Relaxed crystal structures

MnIrSe (F-43m), relaxed in r2SCAN:
{"group": "F-43m", "cell": {"a": 5.957}, "sites": [["Mn", "4a", 0, 0, 0], ["Se", "4b", 0.5, 0.5, 0.5], ["Ir", "4c", 0.25, 0.25, 0.25]]}
